Relaxed structures: Pnma SrHfO3(010) on F-43m InP(100)

1 cell of SrHfO3(010) on 2 of InP(100), with [100] along [001]; the film is strained by +2.2% and +1.8% in the plane and −0.9% along its normal. The learned potential PET-MAD placed the film on the substrate, for up to three pairs of terminations. DFT then relaxed up to 6 Å on each side of the interface, with the rest of the substrate held and the rest of the film rigid, and the same atoms of each slab alone.

The interface (10 Hf, 16 In, 30 O, 16 P and 10 Sr atoms), relaxed in r2SCAN+rVV10:
82
Lattice="4.162 4.162 0 -4.162 4.162 0 0 0 56" pbc="T T F"
In -0.001 0.005 7.073
P 0.001 2.387 7.28
P 0.001 5.946 7.278
In -2.08 6.242 8.833
In 2.078 6.242 8.834
P -2.088 4.161 10.321
P 2.088 4.16 10.322
In 0 0 11.785
In 0 4.162 11.785
P 0 2.081 13.256
P 0 6.243 13.256
In -2.081 2.081 14.728
In 2.081 2.081 14.728
P -2.081 4.162 16.199
P 2.081 4.162 16.199
In 0 0 17.671
In 0 4.162 17.671
P 0 2.081 19.142
P 0 6.243 19.142
In -2.081 2.081 20.614
In 2.081 2.081 20.614
P -2.081 4.162 22.085
P 2.081 4.162 22.085
In 0 0 23.557
In 0 4.162 23.557
P -0.003 2.096 25.027
P 0.006 6.228 25.027
In -2.079 2.081 26.517
In -2.079 6.242 26.499
P -2.389 4.171 28.016
P 2.394 4.152 28.016
In 0.003 4.162 28.497
O 0.005 4.178 30.602
O -2.061 2.087 30.905
Hf -2.145 4.152 30.923
Hf 2.159 4.191 30.922
O 2.084 2.087 31.087
O -4.156 4.164 31.291
Sr 0.052 2.16 32.78
Sr -0.026 6.196 32.79
O -1.693 4.036 32.854
O 1.681 4.286 32.85
O -0.001 0.217 34.552
O -1.871 6.256 34.645
Hf 2.073 4.143 34.878
Hf -2.107 4.17 34.876
O 1.884 6.254 35.089
O -0.001 3.983 35.203
Sr -0.115 2.006 36.881
O 2.448 3.952 36.881
O -2.332 4.519 36.88
Sr -0.082 6.139 36.882
O 0.001 3.955 38.599
O 1.861 6.25 38.617
Hf -2.08 4.171 38.898
Hf 2.082 4.17 38.898
O 0.002 0.227 39.195
O -1.857 6.253 39.178
Sr 0.114 2.171 40.915
O -1.829 3.823 40.915
O 1.716 4.389 40.915
Sr 0.084 6.362 40.916
O 0.002 0.23 42.635
O -1.857 6.254 42.651
Hf -2.08 4.171 42.933
Hf 2.082 4.171 42.933
O 0 3.954 43.232
O 1.859 6.251 43.213
Sr -0.113 1.999 44.921
O 2.453 3.948 44.941
O -2.317 4.53 44.941
Sr -0.087 6.138 44.92
O -0.002 3.876 46.694
O 1.785 6.249 46.694
Hf -2.066 4.21 47.002
Hf 2.123 4.184 47.002
O -1.762 6.257 47.249
O 0.007 0.327 47.255
Sr 0.075 2.367 48.787
Sr 0.279 6.328 48.784
O -1.918 3.747 48.963
O 1.659 4.328 48.964

The strained slab of Pnma SrHfO3(010) alone (10 Hf, 30 O and 10 Sr atoms), relaxed in r2SCAN+rVV10:
50
Lattice="4.162 4.162 0 -4.162 4.162 0 0 0 32" pbc="T T F"
O -2.075 2.094 6.897
O 0.005 4.176 6.856
Hf -2.031 4.138 7.103
Hf 2.044 4.215 7.103
O 0.004 0.016 7.277
O 2.089 2.094 7.269
Sr 0.046 2.081 8.87
Sr -0.011 6.297 8.878
O -1.802 3.912 9.015
O 1.784 4.413 9.015
O 0.004 0.2 10.728
O -1.887 6.258 10.755
Hf -2.1 4.167 11.051
Hf 2.076 4.152 11.052
O 0.004 4.002 11.348
O 1.909 6.257 11.323
Sr -0.109 2.01 13.046
O 2.454 3.956 13.046
O -2.326 4.523 13.046
Sr -0.076 6.143 13.047
O 0.007 3.959 14.765
O 1.866 6.254 14.782
Hf -2.074 4.175 15.063
Hf 2.088 4.175 15.064
O -1.851 6.257 15.344
O 0.008 0.231 15.361
Sr 0.12 2.175 17.081
O -1.824 3.827 17.081
O 1.722 4.393 17.081
Sr 0.089 6.366 17.081
O 0.007 0.234 18.801
O -1.851 6.258 18.816
Hf -2.074 4.175 19.098
Hf 2.088 4.175 19.098
O 0.006 3.958 19.397
O 1.865 6.255 19.378
Sr -0.107 2.003 21.087
O 2.459 3.952 21.107
O -2.312 4.535 21.107
Sr -0.081 6.142 21.085
O 0.004 3.88 22.859
O 1.791 6.253 22.86
Hf -2.06 4.214 23.167
Hf 2.129 4.188 23.168
O 0.013 0.331 23.42
O -1.756 6.261 23.415
Sr 0.285 6.332 24.95
Sr 0.081 2.372 24.952
O -1.912 3.751 25.128
O 1.665 4.332 25.129

The interface (10 Hf, 16 In, 30 O, 16 P and 10 Sr atoms), relaxed in r2SCAN+rVV10:
82
Lattice="4.162 4.162 0 -4.162 4.162 0 0 0 56" pbc="T T F"
In -0.001 0.005 7.029
P 0.001 2.387 7.237
P 0.001 5.946 7.234
In -2.08 6.242 8.789
In 2.078 6.242 8.79
P -2.088 4.161 10.277
P 2.088 4.16 10.278
In 0 0 11.741
In 0 4.162 11.741
P 0 2.081 13.213
P 0 6.243 13.213
In -2.081 2.081 14.684
In 2.081 2.081 14.684
P -2.081 4.162 16.156
P 2.081 4.162 16.156
In 0 0 17.627
In 0 4.162 17.627
P 0 2.081 19.099
P 0 6.243 19.099
In -2.081 2.081 20.57
In 2.081 2.081 20.57
P -2.081 4.162 22.042
P 2.081 4.162 22.042
In 0 0 23.513
In 0 4.162 23.513
P -0.013 2.093 24.997
P 0.011 6.237 24.965
In -2.054 6.203 26.431
In 2.05 6.21 26.479
P 2.357 4.125 28.01
P -2.373 4.179 27.98
In -0.01 3.938 28.583
O -0.223 3.447 30.656
Sr 2.245 5.563 30.843
O 0.197 6.829 30.804
Sr -1.892 5.543 30.858
O 0.301 1.182 32.408
O 2.129 3.542 32.461
Hf 0.073 3.292 32.737
Hf 0.067 7.429 32.681
O -2.013 3.012 32.968
O -0.217 5.31 33.086
O 0.404 2.977 34.736
Sr -2.117 5.204 34.776
Sr 2.037 5.247 34.756
O -0.16 7.772 34.751
O -2.023 3.015 36.474
O -0.156 5.318 36.457
Hf 0.06 3.237 36.756
Hf 0.06 7.399 36.756
O 2.142 3.46 37.036
O 0.278 1.157 37.053
O -0.288 3.487 38.773
Sr -1.94 5.431 38.773
Sr 2.251 5.4 38.773
O 0.278 7.033 38.773
O 0.281 1.156 40.493
O 2.143 3.46 40.508
Hf 0.06 3.237 40.79
Hf 0.06 7.399 40.79
O -2.022 3.014 41.07
O -0.157 5.317 41.089
O 0.408 2.985 42.807
Sr -2.105 5.202 42.807
Sr 2.028 5.235 42.809
O -0.159 7.765 42.807
O -2.023 3.015 44.543
O -0.156 5.318 44.526
Hf 0.048 3.207 44.805
Hf 0.029 7.389 44.805
O 0.29 1.154 45.117
O 2.14 3.473 45.092
O -0.205 3.486 46.839
O 0.28 7.1 46.838
Sr 2.172 5.308 46.987
Sr -2.033 5.351 46.992
O 0.059 1.147 48.592
O 2.135 3.233 48.598
Hf 0.021 3.277 48.756
Hf 0.095 7.357 48.755
O -2.027 3.227 48.947
O 0.052 5.309 48.978

The strained slab of Pnma SrHfO3(010) alone (10 Hf, 30 O and 10 Sr atoms), relaxed in r2SCAN+rVV10:
50
Lattice="4.162 4.162 0 -4.162 4.162 0 0 0 32" pbc="T T F"
O -0.361 3.423 6.874
O 0.22 7.002 6.874
Sr -1.745 5.417 7.057
Sr 2.217 5.618 7.059
O 0.382 1.185 8.587
O 2.146 3.584 8.593
Hf 0.098 3.275 8.838
Hf 0.074 7.463 8.838
O -2.026 2.963 9.142
O -0.237 5.337 9.144
O 0.41 3.018 10.891
Sr -2.112 5.226 10.922
Sr 2.023 5.252 10.925
O -0.172 7.784 10.892
O -2.026 3.036 12.623
O -0.159 5.339 12.606
Hf 0.058 3.258 12.905
Hf 0.057 7.42 12.905
O 0.276 1.178 13.202
O 2.14 3.481 13.185
O -0.291 3.508 14.922
Sr 2.248 5.421 14.922
Sr -1.943 5.452 14.922
O 0.275 7.054 14.921
O 0.278 1.177 16.642
O 2.14 3.481 16.657
Hf 0.058 3.258 16.939
Hf 0.057 7.42 16.939
O -2.025 3.035 17.219
O -0.159 5.338 17.238
O 0.405 3.006 18.956
Sr -2.107 5.223 18.956
Sr 2.026 5.256 18.958
O -0.161 7.786 18.956
O -2.026 3.036 20.692
O -0.159 5.339 20.675
Hf 0.046 3.228 20.953
Hf 0.026 7.41 20.954
O 2.137 3.494 21.241
O 0.288 1.175 21.265
O -0.208 3.507 22.988
O 0.277 7.121 22.987
Sr 2.169 5.329 23.136
Sr -2.035 5.372 23.141
O 0.056 1.168 24.741
O 2.132 3.254 24.747
Hf 0.018 3.298 24.905
Hf 0.092 7.378 24.904
O -2.03 3.248 25.096
O 0.05 5.331 25.127

The interface (10 Hf, 16 In, 30 O, 16 P and 10 Sr atoms), relaxed in r2SCAN+rVV10:
82
Lattice="4.162 4.162 0 -4.162 4.162 0 0 0 57.6" pbc="T T F"
P 0.004 6.188 6.984
In -1.606 6.25 8.806
In 1.603 6.253 8.816
P -2.086 4.17 10.217
P 2.081 4.167 10.214
In -0.003 0.025 11.713
In -0.002 4.137 11.708
P 0 2.081 13.177
P 0 6.243 13.177
In -2.081 2.081 14.649
In 2.081 2.081 14.649
P -2.081 4.162 16.12
P 2.081 4.162 16.12
In 0 0 17.592
In 0 4.162 17.592
P 0 2.081 19.063
P 0 6.243 19.063
In -2.081 2.081 20.535
In 2.081 2.081 20.535
P -2.081 4.162 22.006
P 2.081 4.162 22.006
In 0 0 23.478
In 0 4.162 23.478
P 0 2.081 24.949
P 0 6.243 24.949
In -2.08 2.114 26.432
In 2.083 2.125 26.418
P -2.161 4.219 27.926
P 2.17 4.196 27.925
In 0.002 3.924 29.162
In 0.022 7.833 29.566
P 0.446 1.996 30.827
O -0.488 2.043 32.253
Sr -1.895 4.099 32.357
Sr 2.194 4.068 32.374
O 0.185 5.405 32.408
O 2.055 2.07 34.02
O 0.243 8.072 33.974
Hf 0.022 5.986 34.268
Hf 0.013 1.824 34.376
O 2.099 5.741 34.61
O -0.244 3.859 34.691
O 0.357 1.528 36.34
Sr -2.162 3.754 36.361
Sr 1.971 3.807 36.352
O -0.23 6.337 36.351
O -0.215 3.878 38.059
O 2.08 5.738 38.076
Hf 0.001 1.798 38.357
Hf 0 5.96 38.358
O -2.079 6.183 38.638
O 0.219 8.042 38.654
O -0.347 2.048 40.375
Sr -2 3.992 40.375
Sr 2.192 3.961 40.375
O 0.219 5.594 40.374
O -2.078 6.183 42.11
O 0.222 8.041 42.095
Hf 0.001 1.798 42.392
Hf 0.001 5.96 42.392
O -0.216 3.878 42.691
O 2.08 5.737 42.672
O 0.349 1.546 44.409
Sr -2.164 3.762 44.409
Sr 1.969 3.796 44.41
O -0.218 6.325 44.409
O -0.215 3.878 46.128
O 2.08 5.738 46.145
Hf -0.011 1.768 46.406
Hf -0.031 5.949 46.407
O -2.082 6.195 46.694
O 0.231 8.039 46.718
O -0.265 2.046 48.441
O 0.221 5.661 48.44
Sr -2.092 3.911 48.594
Sr 2.113 3.869 48.589
O -2.086 5.956 50.2
O -0.001 8.031 50.194
Hf -0.038 1.837 50.358
Hf 0.035 5.917 50.357
O 2.076 5.95 50.549
O -0.007 3.87 50.58
